Relaxed structures from a DFT study of Li on Zn's site at the intrinsic stacking fault on (111) in ZnTe (F-43m)

They can include metastable forms and reference structures, such as a clean host or a free molecule. Learned potentials proposed many of the starting structures, and made any amorphous part.

A guest at one site (LiTe96Zn95, charge -1), relaxed in r2SCAN:
192
Lattice="12.9704 -7.4884 0 0 14.9769 0 0 0 28.2747" pbc="T T T"
Te 6.485 -3.744 2.629
Te 10.81 -3.745 2.632
Te 0 0 2.632
Te 4.323 0 2.632
Te 8.646 0 2.629
Te 2.162 3.744 2.632
Te 6.483 3.743 2.632
Te 10.809 3.744 2.629
Te 0 7.488 2.629
Te 4.324 7.488 2.629
Te 8.647 7.489 2.629
Te 2.162 11.235 2.632
Zn 8.646 -4.991 3.517
Zn 2.162 -1.246 3.525
Zn 6.485 -1.248 3.52
Zn 10.807 -1.248 3.517
Zn 0.002 2.495 3.525
Zn 4.322 2.495 3.525
Zn 8.648 2.497 3.517
Zn 2.162 6.24 3.52
Zn 6.486 6.241 3.517
Zn 10.809 6.24 3.52
Zn 0 9.983 3.517
Zn 4.323 9.983 3.517
Te 8.645 -4.99 6.157
Te 2.162 -1.244 6.165
Te 6.484 -1.247 6.161
Te 10.806 -1.248 6.157
Te 0.004 2.494 6.165
Te 4.32 2.494 6.165
Te 8.649 2.498 6.157
Te 2.162 6.239 6.161
Te 6.488 6.241 6.157
Te 10.81 6.241 6.161
Te 0.001 9.982 6.157
Te 4.322 9.982 6.157
Zn 10.807 -6.237 7.05
Zn 12.966 -2.497 7.05
Zn 10.809 1.248 7.048
Zn 6.487 1.252 7.05
Zn 4.328 4.992 7.05
Zn 6.485 8.736 7.048
Zn 0.003 12.477 7.05
Zn 8.645 -2.495 7.052
Zn 2.162 1.248 7.086
Zn 8.649 4.993 7.052
Zn 2.162 8.734 7.052
Zn 4.321 12.477 7.05
Te 10.805 -6.238 9.684
Te 8.647 -2.496 9.691
Te 12.966 -2.495 9.684
Te 2.162 1.248 9.713
Te 10.809 1.248 9.686
Te 6.489 1.251 9.684
Te 4.328 4.994 9.684
Te 8.647 4.992 9.691
Te 2.162 8.736 9.692
Te 6.485 8.736 9.686
Te 0.001 12.476 9.684
Te 4.323 12.476 9.684
Zn 10.81 -3.745 10.592
Zn 4.341 -0.01 10.611
Zn 8.645 0.002 10.582
Zn 12.969 -0.003 10.582
Zn 6.484 3.743 10.591
Zn 10.812 3.744 10.582
Zn 2.162 3.764 10.611
Zn 4.325 7.486 10.582
Zn 8.648 7.491 10.582
Zn 12.953 7.478 10.611
Zn 2.162 11.234 10.591
Zn 6.482 11.232 10.582
Te 10.823 -3.753 13.241
Te 4.35 -0.015 13.221
Te 8.665 -0.007 13.232
Te 12.967 0.019 13.232
Te 6.471 3.736 13.24
Te 10.793 3.731 13.232
Te 2.162 3.775 13.221
Te 4.326 7.508 13.232
Te 8.628 7.481 13.232
Te 12.944 7.473 13.221
Te 2.162 11.249 13.24
Te 6.5 11.22 13.232
Zn 4.35 -2.469 14.099
Zn 8.661 -2.505 14.112
Li 2.161 1.248 14.127
Zn 6.475 1.211 14.099
Zn 10.808 1.248 14.122
Zn 0.037 5.002 14.099
Zn 4.287 5.002 14.098
Zn 8.632 4.984 14.112
Zn 12.943 5.019 14.098
Zn 6.485 8.736 14.122
Zn 10.818 8.7 14.098
Zn 2.161 8.754 14.112
Te 4.326 -2.485 16.773
Te 8.649 -2.497 16.775
Te 2.162 1.248 16.818
Te 6.477 1.241 16.772
Te 10.809 1.248 16.782
Te 0.011 4.989 16.772
Te 4.313 4.989 16.772
Te 8.645 4.991 16.775
Te 12.968 5.003 16.772
Te 2.162 8.738 16.775
Te 6.485 8.736 16.782
Te 10.817 8.729 16.772
Zn 10.818 -3.749 17.642
Zn 6.477 3.739 17.642
Zn 2.162 11.243 17.642
Zn 6.477 -3.738 17.652
Zn 0.031 0.018 17.678
Zn 4.292 0.018 17.678
Zn 8.637 0.003 17.653
Zn 2.162 3.708 17.678
Zn 10.817 3.751 17.652
Zn 0.002 7.478 17.652
Zn 4.322 7.478 17.653
Zn 8.657 7.492 17.653
Te 6.488 -3.744 20.31
Te 10.813 -3.746 20.303
Te 4.334 -0.006 20.333
Te 8.648 -0.003 20.31
Te 6.481 3.742 20.303
Te 10.806 3.745 20.31
Te 2.162 3.756 20.333
Te 0.002 7.491 20.31
Te 4.322 7.491 20.31
Te 8.646 7.486 20.31
Te 12.96 7.483 20.333
Te 2.162 11.237 20.303
Zn 8.651 -4.993 21.183
Zn 6.491 -1.251 21.2
Zn 10.812 -1.251 21.183
Zn 2.162 -1.245 21.192
Zn 0.003 2.494 21.192
Zn 4.321 2.495 21.192
Zn 8.643 2.495 21.183
Zn 2.162 6.246 21.2
Zn 6.482 6.237 21.183
Zn 10.804 6.237 21.2
Zn 0.001 9.989 21.183
Zn 4.323 9.989 21.183
Te 8.649 -4.993 23.839
Te 2.162 -1.249 23.848
Te 10.81 -1.249 23.839
Te -0.001 2.497 23.848
Te 4.325 2.497 23.848
Te 8.645 2.495 23.839
Te 6.484 6.24 23.839
Te 0 9.986 23.839
Te 4.324 9.986 23.839
Te 6.49 -1.251 23.852
Te 2.162 6.246 23.852
Te 10.804 6.237 23.852
Zn 10.808 -6.241 24.726
Zn 4.324 -2.496 24.726
Zn 8.652 -2.499 24.727
Zn 2.162 1.248 24.726
Zn 6.486 1.248 24.726
Zn 10.809 1.248 24.72
Zn 0 4.993 24.726
Zn 4.323 4.993 24.726
Zn 8.642 4.989 24.727
Zn 2.162 8.743 24.727
Zn 6.485 8.737 24.72
Zn 0 12.481 24.726
Te 10.808 -6.241 27.376
Te 4.324 -2.496 27.376
Te 8.65 -2.498 27.376
Te 2.162 1.248 27.376
Te 6.485 1.248 27.376
Te 10.809 1.248 27.371
Te 0 4.993 27.376
Te 4.323 4.993 27.376
Te 8.644 4.991 27.376
Te 2.162 8.74 27.376
Te 6.485 8.737 27.371
Te 0 12.481 27.376
Zn 6.486 -3.745 28.258
Zn 10.811 -3.745 28.262
Zn 0 0 28.261
Zn 4.324 0 28.261
Zn 8.648 0 28.258
Zn 2.162 3.744 28.261
Zn 6.483 3.743 28.262
Zn 10.808 3.744 28.258
Zn 0 7.489 28.258
Zn 4.324 7.489 28.258
Zn 8.646 7.488 28.258
Zn 2.162 11.235 28.262

A guest at one site (LiTe96Zn95, charge -1), relaxed in r2SCAN:
192
Lattice="12.9704 -7.4884 0 0 14.9769 0 0 0 28.2747" pbc="T T T"
Te 6.478 -3.74 2.625
Te 10.81 -3.747 2.63
Te 0 0 2.634
Te 4.321 0.001 2.63
Te 8.647 0 2.634
Te 2.162 3.741 2.63
Te 6.493 3.748 2.625
Te 10.811 3.746 2.63
Te 0 7.48 2.625
Te 4.324 7.488 2.634
Te 8.65 7.489 2.63
Te 2.16 11.234 2.63
Zn 8.639 -4.988 3.512
Zn 10.808 -1.253 3.523
Zn 2.161 -1.247 3.535
Zn 6.482 -1.245 3.523
Zn 0 2.495 3.535
Zn 4.332 2.501 3.512
Zn 8.652 2.498 3.523
Zn 2.163 6.236 3.523
Zn 6.489 6.243 3.523
Zn 10.81 6.241 3.535
Zn 0 9.975 3.512
Zn 4.319 9.986 3.523
Te 8.634 -4.985 6.144
Te 4.336 2.503 6.144
Te 0 9.97 6.144
Te 10.809 -1.257 6.162
Te 2.153 -1.243 6.168
Te 6.478 -1.244 6.162
Te 0 2.485 6.168
Te 8.655 2.5 6.162
Te 2.162 6.232 6.162
Te 6.493 6.245 6.162
Te 10.818 6.246 6.168
Te 4.316 9.989 6.162
Zn 8.639 -2.497 7.046
Zn 10.813 1.241 7.046
Zn 6.489 1.256 7.046
Zn 4.333 4.992 7.046
Zn 2.157 8.729 7.046
Zn 6.482 8.744 7.046
Zn 10.785 -6.227 7.076
Zn 4.31 -2.488 7.057
Zn 2.185 1.262 7.076
Zn 0.001 4.976 7.057
Zn 8.661 5 7.057
Zn 0.001 12.453 7.076
Te 10.789 -6.229 9.678
Te 4.309 -2.488 9.698
Te 8.632 -2.486 9.688
Te 10.808 1.23 9.688
Te 2.182 1.26 9.678
Te 6.502 1.256 9.688
Te 0 4.975 9.698
Te 4.339 5.002 9.688
Te 8.662 5 9.698
Te 2.163 8.718 9.688
Te 6.469 8.745 9.688
Te 0 12.457 9.678
Zn 10.783 -3.774 10.55
Zn 4.311 0.036 10.549
Zn 2.187 3.715 10.549
Zn 10.847 3.736 10.549
Zn 8.659 7.525 10.549
Zn 2.124 11.225 10.549
Zn 6.471 -3.735 10.565
Li 0 0 10.586
Zn 8.647 0 10.57
Zn 6.501 3.753 10.565
Zn 0 7.471 10.565
Zn 4.324 7.488 10.569
Te 10.807 -3.756 13.226
Te 6.484 -3.744 13.23
Te 4.315 0.007 13.225
Te 8.647 0 13.232
Te 2.164 3.733 13.225
Te 6.487 3.745 13.23
Te 10.819 3.748 13.226
Te 0 7.487 13.23
Te 4.324 7.488 13.232
Te 8.656 7.496 13.225
Te 2.151 11.236 13.225
Te 0 0 13.271
Zn 10.84 -6.259 14.137
Zn 4.315 -2.491 14.102
Zn 8.656 -2.502 14.11
Zn 2.13 1.23 14.137
Zn 6.476 1.243 14.11
Zn 10.809 1.259 14.11
Zn 0 4.982 14.102
Zn 4.314 4.986 14.11
Zn 8.656 4.997 14.102
Zn 2.161 8.747 14.11
Zn 6.495 8.731 14.11
Zn 0 12.517 14.137
Te 10.802 -6.236 16.802
Te 4.321 -2.495 16.773
Te 8.647 -2.496 16.777
Te 6.486 1.248 16.777
Te 10.809 1.247 16.777
Te 2.169 1.252 16.802
Te 0 4.989 16.773
Te 4.324 4.992 16.777
Te 8.65 4.994 16.773
Te 2.162 8.736 16.777
Te 6.485 8.737 16.777
Te 0 12.472 16.802
Zn 6.482 -3.742 17.656
Zn 10.809 -3.741 17.667
Zn 0 0 17.66
Zn 4.327 -0.001 17.667
Zn 8.647 0 17.657
Zn 2.163 3.747 17.667
Zn 6.489 3.746 17.656
Zn 10.807 3.742 17.667
Zn 0 7.485 17.656
Zn 4.324 7.488 17.657
Zn 8.644 7.487 17.667
Zn 2.165 11.231 17.667
Te 6.486 -3.745 20.31
Te 10.809 -3.741 20.318
Te 0 0 20.317
Te 4.327 -0.002 20.318
Te 8.647 0 20.311
Te 2.162 3.748 20.318
Te 6.485 3.744 20.31
Te 10.806 3.743 20.318
Te 0 7.489 20.31
Te 4.324 7.488 20.311
Te 8.644 7.486 20.318
Te 2.166 11.231 20.318
Zn 8.648 -4.993 21.194
Zn 6.488 -1.25 21.196
Zn 2.161 -1.248 21.195
Zn 10.809 -1.245 21.196
Zn 0 2.495 21.195
Zn 4.324 2.496 21.194
Zn 8.644 2.495 21.196
Zn 2.162 6.244 21.196
Zn 6.483 6.238 21.196
Zn 10.81 6.241 21.195
Zn 0 9.985 21.194
Zn 4.327 9.983 21.196
Te 8.647 -4.992 23.845
Te 2.162 -1.248 23.845
Te 6.487 -1.249 23.845
Te 10.809 -1.246 23.845
Te 0 2.496 23.845
Te 4.324 2.496 23.845
Te 8.646 2.495 23.845
Te 2.162 6.242 23.845
Te 6.484 6.239 23.845
Te 10.809 6.24 23.845
Te 0 9.984 23.845
Te 4.325 9.984 23.845
Zn 10.809 -6.24 24.73
Zn 4.324 -2.496 24.727
Zn 8.649 -2.497 24.731
Zn 2.162 1.248 24.73
Zn 6.485 1.247 24.731
Zn 10.809 1.249 24.731
Zn 0 4.992 24.727
Zn 4.323 4.992 24.731
Zn 8.647 4.992 24.727
Zn 2.163 8.738 24.731
Zn 6.486 8.736 24.731
Zn 0 12.481 24.73
Te 10.81 -6.241 27.375
Te 4.322 -2.495 27.372
Te 8.648 -2.496 27.376
Te 2.162 1.248 27.375
Te 6.486 1.248 27.376
Te 10.809 1.248 27.376
Te 0 4.99 27.372
Te 4.324 4.992 27.376
Te 8.649 4.993 27.372
Te 2.162 8.737 27.376
Te 6.486 8.736 27.376
Te 0 12.481 27.375
Zn 6.483 -3.743 28.26
Zn 10.81 -3.745 28.264
Zn 0 0 28.268
Zn 4.323 0 28.264
Zn 8.647 0 28.266
Zn 2.161 3.744 28.264
Zn 6.489 3.746 28.26
Zn 10.809 3.745 28.264
Zn 0 7.485 28.26
Zn 4.324 7.488 28.266
Zn 8.648 7.488 28.264
Zn 2.162 11.233 28.264

A guest at one site (LiTe96Zn95, charge -1), relaxed in r2SCAN:
192
Lattice="12.9704 -7.4884 0 0 14.9769 0 0 0 28.2747" pbc="T T T"
Te 6.488 -3.746 2.632
Te 10.809 -3.744 2.632
Te 0 0 2.631
Te 4.324 0 2.632
Te 8.647 0 2.626
Te 2.162 3.744 2.632
Te 6.483 3.743 2.632
Te 10.809 3.744 2.632
Te 0 7.491 2.632
Te 4.324 7.488 2.626
Te 8.647 7.488 2.632
Te 2.162 11.233 2.632
Zn 8.649 -4.993 3.518
Zn 2.162 -1.248 3.517
Zn 6.487 -1.248 3.514
Zn 10.809 -1.247 3.514
Zn 0 2.496 3.517
Zn 4.322 2.495 3.518
Zn 8.647 2.495 3.514
Zn 2.162 6.241 3.514
Zn 6.485 6.24 3.514
Zn 10.809 6.24 3.517
Zn 0 9.987 3.518
Zn 4.325 9.984 3.514
Te 8.649 -4.994 6.163
Te 2.161 -1.248 6.163
Te 6.486 -1.248 6.159
Te 10.808 -1.248 6.159
Te 0 2.495 6.163
Te 4.322 2.495 6.163
Te 8.647 2.495 6.159
Te 2.163 6.24 6.159
Te 6.485 6.241 6.159
Te 10.81 6.241 6.162
Te 0 9.987 6.163
Te 4.323 9.984 6.159
Zn 4.324 -2.496 7.047
Zn 8.646 -2.496 7.048
Zn 6.486 1.249 7.048
Zn 10.809 1.247 7.048
Zn 0 4.992 7.047
Zn 4.325 4.992 7.048
Zn 8.647 4.992 7.047
Zn 2.162 8.736 7.048
Zn 6.485 8.737 7.048
Zn 10.81 -6.241 7.057
Zn 2.161 1.247 7.057
Zn 0 12.482 7.057
Te 10.812 -6.242 9.696
Te 4.324 -2.497 9.687
Te 8.646 -2.496 9.688
Te 2.159 1.246 9.696
Te 6.486 1.249 9.689
Te 10.809 1.247 9.689
Te 0 4.993 9.687
Te 4.325 4.992 9.688
Te 8.647 4.992 9.687
Te 2.161 8.735 9.689
Te 6.485 8.737 9.688
Te 0 12.484 9.697
Zn 6.484 -3.744 10.587
Zn 10.809 -3.743 10.585
Zn 0 0 10.621
Zn 4.325 -0.001 10.585
Zn 8.647 0 10.584
Zn 2.162 3.746 10.585
Zn 6.487 3.745 10.587
Zn 10.808 3.743 10.585
Zn 0 7.487 10.587
Zn 4.324 7.488 10.584
Zn 8.646 7.488 10.585
Zn 2.163 11.231 10.585
Te 6.486 -3.745 13.235
Te 10.809 -3.74 13.228
Te 4.327 -0.003 13.228
Te 8.647 0 13.231
Te 2.161 3.749 13.228
Te 6.485 3.744 13.235
Te 10.804 3.742 13.228
Te 0 7.489 13.236
Te 4.324 7.488 13.231
Te 8.643 7.485 13.228
Te 2.166 11.231 13.228
Te 0 0 13.257
Zn 4.323 -2.496 14.139
Zn 8.65 -2.497 14.132
Zn 6.484 1.245 14.132
Zn 10.807 1.251 14.132
Zn 0 4.991 14.139
Zn 4.32 4.992 14.132
Zn 8.648 4.993 14.139
Zn 2.163 8.739 14.132
Zn 6.487 8.733 14.132
Zn 10.791 -6.231 14.16
Zn 2.179 1.258 14.16
Zn 0 12.46 14.16
Te 10.783 -6.225 16.769
Te 4.31 -2.488 16.786
Te 8.633 -2.484 16.781
Te 10.806 1.229 16.781
Te 2.189 1.263 16.769
Te 6.503 1.255 16.781
Te 0 4.976 16.786
Te 4.339 5.004 16.781
Te 8.661 5 16.786
Te 2.165 8.718 16.781
Te 6.468 8.743 16.781
Te 0.001 12.45 16.769
Zn 10.784 -3.771 17.641
Zn 4.314 0.035 17.641
Zn 2.187 3.718 17.641
Zn 10.845 3.736 17.641
Zn 8.658 7.523 17.641
Zn 2.127 11.224 17.641
Zn 6.471 -3.735 17.655
Li 0.001 0 17.66
Zn 8.648 0 17.664
Zn 6.501 3.753 17.655
Zn 0.001 7.471 17.655
Zn 4.324 7.488 17.664
Te 6.486 -3.745 20.309
Te 10.817 -3.749 20.305
Te 0 0 20.34
Te 4.316 -0.005 20.305
Te 8.647 0 20.315
Te 2.154 3.739 20.305
Te 6.485 3.744 20.309
Te 10.809 3.754 20.305
Te 0.001 7.489 20.309
Te 4.324 7.488 20.315
Te 8.656 7.484 20.305
Te 2.162 11.242 20.305
Zn 8.656 -4.997 21.175
Zn 10.811 -1.26 21.18
Zn 2.129 -1.229 21.202
Zn 6.475 -1.244 21.18
Zn 0.001 2.457 21.203
Zn 4.316 2.491 21.175
Zn 8.657 2.503 21.18
Zn 2.161 6.229 21.18
Zn 6.496 6.245 21.18
Zn 10.843 6.26 21.203
Zn 0.001 9.994 21.175
Zn 4.315 9.991 21.18
Te 8.65 -4.994 23.836
Te 6.487 -1.251 23.84
Te 10.811 -1.246 23.84
Te 4.321 2.494 23.836
Te 8.645 2.496 23.84
Te 2.161 6.242 23.84
Te 6.485 6.238 23.84
Te 0 9.988 23.836
Te 4.326 9.985 23.84
Te 2.172 -1.254 23.86
Te 0.001 2.507 23.86
Te 10.799 6.235 23.86
Zn 10.812 -6.242 24.721
Zn 4.328 -2.499 24.729
Zn 8.65 -2.498 24.715
Zn 2.159 1.246 24.721
Zn 6.483 1.247 24.715
Zn 10.81 1.251 24.715
Zn 0.001 4.997 24.729
Zn 4.322 4.99 24.715
Zn 8.643 4.99 24.729
Zn 2.162 8.739 24.715
Zn 6.489 8.735 24.715
Zn 0.001 12.484 24.721
Te 10.808 -6.24 27.377
Te 4.329 -2.499 27.382
Te 8.649 -2.497 27.371
Te 2.163 1.249 27.377
Te 6.484 1.247 27.37
Te 10.809 1.25 27.371
Te 0 4.998 27.382
Te 4.322 4.992 27.37
Te 8.643 4.989 27.382
Te 2.162 8.738 27.371
Te 6.487 8.736 27.371
Te 0 12.479 27.377
Zn 6.49 -3.747 28.257
Zn 10.809 -3.744 28.256
Zn 0 0 28.255
Zn 4.324 -0.001 28.256
Zn 8.647 0 28.25
Zn 2.162 3.745 28.256
Zn 6.481 3.741 28.257
Zn 10.809 3.744 28.256
Zn 0 7.494 28.257
Zn 4.324 7.488 28.25
Zn 8.647 7.488 28.256
Zn 2.163 11.233 28.256

A guest at one site (LiTe96Zn95, charge -1), relaxed in r2SCAN:
192
Lattice="12.9704 -7.4884 0 0 14.9769 0 0 0 28.2747" pbc="T T T"
Te 6.488 -3.744 2.625
Te 10.812 -3.746 2.622
Te 4.334 -0.006 2.647
Te 8.648 -0.002 2.625
Te 6.483 3.743 2.622
Te 10.807 3.744 2.625
Te 2.162 3.756 2.647
Te 0.002 7.49 2.625
Te 4.322 7.49 2.625
Te 8.646 7.486 2.625
Te 12.961 7.483 2.647
Te 2.162 11.236 2.622
Zn 8.65 -4.993 3.5
Zn 6.491 -1.251 3.515
Zn 2.162 -1.245 3.508
Zn 10.811 -1.25 3.5
Zn 0.003 2.494 3.507
Zn 4.321 2.494 3.507
Zn 8.644 2.495 3.5
Zn 2.162 6.247 3.515
Zn 6.483 6.239 3.5
Zn 10.804 6.237 3.515
Zn 0.001 9.988 3.5
Zn 4.323 9.988 3.5
Te 8.649 -4.993 6.156
Te 6.49 -1.251 6.167
Te 2.162 -1.249 6.163
Te 10.81 -1.249 6.156
Te -0.001 2.497 6.163
Te 4.325 2.497 6.163
Te 8.646 2.495 6.156
Te 2.162 6.246 6.167
Te 6.484 6.24 6.156
Te 10.804 6.237 6.167
Te 0 9.986 6.156
Te 4.324 9.986 6.156
Zn 10.809 -6.241 7.042
Zn 4.324 -2.496 7.042
Zn 8.652 -2.499 7.043
Zn 2.162 1.248 7.041
Zn 6.486 1.248 7.042
Zn 10.809 1.248 7.036
Zn 0.001 4.993 7.041
Zn 4.324 4.993 7.042
Zn 8.643 4.99 7.043
Zn 2.162 8.742 7.043
Zn 6.486 8.737 7.036
Zn 0 12.481 7.042
Te 10.809 -6.24 9.691
Te 4.324 -2.496 9.692
Te 8.649 -2.497 9.692
Te 2.162 1.248 9.691
Te 6.486 1.248 9.691
Te 10.809 1.248 9.686
Te 0 4.993 9.691
Te 4.324 4.993 9.691
Te 8.645 4.991 9.692
Te 2.162 8.739 9.692
Te 6.486 8.737 9.686
Te 0 12.48 9.691
Zn 6.486 -3.745 10.579
Zn 10.81 -3.745 10.583
Zn 0 0 10.581
Zn 4.324 0 10.581
Zn 8.648 0 10.579
Zn 2.162 3.744 10.581
Zn 6.484 3.744 10.583
Zn 10.809 3.743 10.579
Zn 0 7.489 10.579
Zn 4.325 7.489 10.579
Zn 8.647 7.489 10.579
Zn 2.162 11.234 10.583
Te 10.809 -3.744 13.236
Te 0.001 0 13.235
Te 4.323 0 13.235
Te 8.648 0.001 13.233
Te 2.162 3.743 13.235
Te 6.486 3.744 13.237
Te 10.81 3.743 13.233
Te -0.001 7.488 13.233
Te 4.325 7.488 13.233
Te 8.647 7.49 13.233
Te 2.162 11.232 13.237
Te 6.484 11.231 13.233
Zn 10.809 -6.241 14.134
Zn 4.324 -2.496 14.134
Zn 8.645 -2.495 14.129
Zn 2.162 1.248 14.138
Zn 6.485 1.247 14.134
Zn 10.809 1.248 14.135
Zn 0.001 4.992 14.133
Zn 4.323 4.992 14.134
Zn 8.65 4.994 14.129
Zn 2.162 8.733 14.129
Zn 6.485 8.736 14.135
Zn 0 12.481 14.134
Te 10.812 -6.24 16.781
Te 4.322 -2.495 16.782
Te 8.64 -2.492 16.776
Te 2.162 1.248 16.785
Te 6.483 1.249 16.781
Te 10.809 1.248 16.784
Te 0.001 4.989 16.781
Te 4.324 4.989 16.781
Te 8.655 4.996 16.777
Te 2.162 8.728 16.777
Te 6.486 8.736 16.784
Te 0.003 12.482 16.781
Zn 6.482 -3.743 17.678
Zn 10.801 -3.74 17.667
Zn 0.002 0 17.691
Zn 4.323 0.001 17.69
Zn 8.644 0.003 17.678
Zn 2.163 3.743 17.69
Zn 6.494 3.749 17.668
Zn 10.814 3.746 17.678
Zn 0 7.484 17.678
Zn 4.325 7.484 17.678
Zn 8.651 7.491 17.678
Zn 2.163 11.223 17.668
Te 6.478 -3.741 20.316
Te 10.796 -3.737 20.298
Te 0.01 0.005 20.322
Te 4.314 0.005 20.322
Te 8.64 0.004 20.316
Te 2.162 3.733 20.322
Te 10.817 3.748 20.316
Te 6.498 3.751 20.298
Te 0 7.48 20.316
Te 4.324 7.48 20.316
Te 8.655 7.493 20.316
Te 2.162 11.218 20.299
Zn 8.644 -4.985 21.201
Zn 12.947 -4.979 21.23
Zn 6.472 -1.24 21.21
Zn 10.801 -1.249 21.201
Zn 4.347 2.509 21.231
Zn 8.651 2.504 21.201
Zn 2.162 6.224 21.209
Zn 6.494 6.24 21.201
Zn 10.823 6.248 21.209
Zn 0.005 9.977 21.201
Zn 4.319 9.977 21.201
Zn 2.163 13.701 21.231
Te 8.631 -4.985 23.843
Te 12.951 -4.981 23.833
Te 10.794 -1.238 23.843
Te 4.344 2.508 23.834
Te 8.663 2.504 23.843
Te 2.162 6.224 23.85
Te 6.5 6.25 23.843
Te -0.001 9.967 23.843
Te 4.325 9.967 23.843
Te 2.162 13.706 23.834
Te 6.471 -1.24 23.85
Te 10.823 6.248 23.85
Zn 10.821 -6.205 24.699
Zn 8.632 -2.487 24.715
Zn 12.947 -2.525 24.698
Li 2.162 1.248 24.729
Zn 10.809 1.248 24.72
Zn 6.473 1.283 24.699
Zn 4.348 4.965 24.699
Zn 8.663 5.001 24.715
Zn 2.162 8.719 24.715
Zn 6.486 8.736 24.72
Zn 0.037 12.474 24.699
Zn 4.287 12.474 24.699
Te 10.818 -6.245 27.365
Te 4.323 -2.487 27.365
Te 8.648 -2.497 27.37
Te 2.162 1.248 27.407
Te 6.477 1.244 27.365
Te 10.809 1.248 27.373
Te 0.008 4.987 27.365
Te 4.316 4.987 27.365
Te 8.647 4.992 27.37
Te 2.162 8.737 27.37
Te 6.486 8.737 27.374
Te 0.001 12.49 27.365
Zn 6.476 -3.738 28.24
Zn 10.817 -3.749 28.235
Zn 8.637 0.005 28.24
Zn 6.477 3.739 28.236
Zn 10.818 3.751 28.24
Zn 0.001 7.477 28.24
Zn 4.323 7.477 28.24
Zn 8.658 7.493 28.24
Zn 2.162 11.242 28.236
Zn 0.033 0.018 28.264
Zn 4.292 0.019 28.264
Zn 2.162 3.708 28.265
